Relaxed surfaces of RbSb2PO8 (C2/c)

Miller indices refer to the conventional cell with roughly a = 12.6 Å, b = 7.2 Å, c = 15.2 Å, beta = 96.5°. A slab's termination, or an adsorbate's site, needn't be the most stable one. Unless it was free, the lattice is the bulk crystal's, which may come from another functional.

A (100) slab (64 O, 8 P, 8 Rb and 16 Sb atoms), relaxed in r2SCAN with the first 44 atoms held:
96
Lattice="7.1389 0 0 0 15.102 0 0 0 27.9453" pbc="T T F"
O 2.715 2.753 11.653
O 4.424 10.304 11.653
O 0.565 4.402 11.849
Sb 6.209 5.617 11.765
O 0.554 7.066 11.84
O 6.574 11.953 11.849
Sb 0.93 13.168 11.765
O 6.585 14.617 11.84
O 4.889 4.191 11.935
O 4.749 6.977 11.877
O 2.25 11.742 11.935
O 2.39 14.528 11.877
O 5.013 1.414 12.386
O 2.126 8.965 12.386
O 0.378 1.745 12.569
O 6.761 9.296 12.569
P 6.355 0.746 12.731
P 0.784 8.297 12.731
Rb 2.722 5.113 13.582
Rb 4.417 12.664 13.582
O 6.226 5.821 13.768
O 0.913 13.372 13.768
O 6.226 0.284 14.177
O 0.913 7.835 14.177
Rb 2.722 0.992 14.363
Rb 4.417 8.543 14.363
P 6.355 5.358 15.215
P 0.784 12.909 15.215
O 0.378 4.36 15.376
O 6.761 11.911 15.376
O 5.013 4.691 15.559
O 2.126 12.242 15.559
O 4.889 1.914 16.01
O 2.25 9.465 16.01
O 0.565 1.703 16.096
O 6.585 6.589 16.105
O 2.39 6.678 16.068
O 6.574 9.254 16.096
O 0.554 14.14 16.105
O 4.749 14.229 16.068
Sb 6.209 0.488 16.18
Sb 0.93 8.039 16.18
O 2.715 3.352 16.293
O 4.424 10.903 16.293
O 2.8 5.096 7.443
O 4.339 12.647 7.443
Rb 0.855 7.388 8.32
Rb 6.284 14.939 8.32
P 2.862 4.641 8.84
P 4.277 12.192 8.84
O 3.997 3.626 9.161
O 3.142 11.177 9.161
O 1.513 4.015 9.329
O 5.626 11.566 9.329
O 1.384 1.176 9.695
O 5.755 8.727 9.695
O 4.159 0.96 9.829
O 3.08 5.904 9.801
O 5.928 5.998 9.815
O 2.98 8.511 9.829
O 1.21 13.549 9.815
O 4.059 13.455 9.801
Sb 4.461 7.317 10.042
Sb 2.678 14.868 10.042
O 6.313 2.545 10.085
O 0.825 10.096 10.085
Sb 4.507 2.651 10.814
Sb 0.955 2.778 10.81
Sb 2.632 10.202 10.814
Sb 6.183 10.329 10.81
Sb 0.955 3.327 17.135
Sb 4.507 3.453 17.131
Sb 6.183 10.878 17.135
Sb 2.632 11.004 17.131
O 6.313 3.56 17.861
Sb 2.678 6.339 17.903
O 0.825 11.111 17.861
Sb 4.461 13.89 17.903
O 5.928 0.107 18.13
O 3.08 0.201 18.144
O 4.159 5.145 18.117
O 1.21 7.658 18.13
O 4.059 7.752 18.144
O 2.98 12.696 18.117
O 1.384 4.928 18.251
O 5.755 12.479 18.251
O 1.513 2.09 18.616
O 5.626 9.641 18.616
O 3.997 2.479 18.784
O 3.142 10.03 18.784
P 2.862 1.463 19.105
P 4.277 9.014 19.105
Rb 6.284 6.268 19.625
Rb 0.855 13.819 19.625
O 2.8 1.009 20.503
O 4.339 8.56 20.503
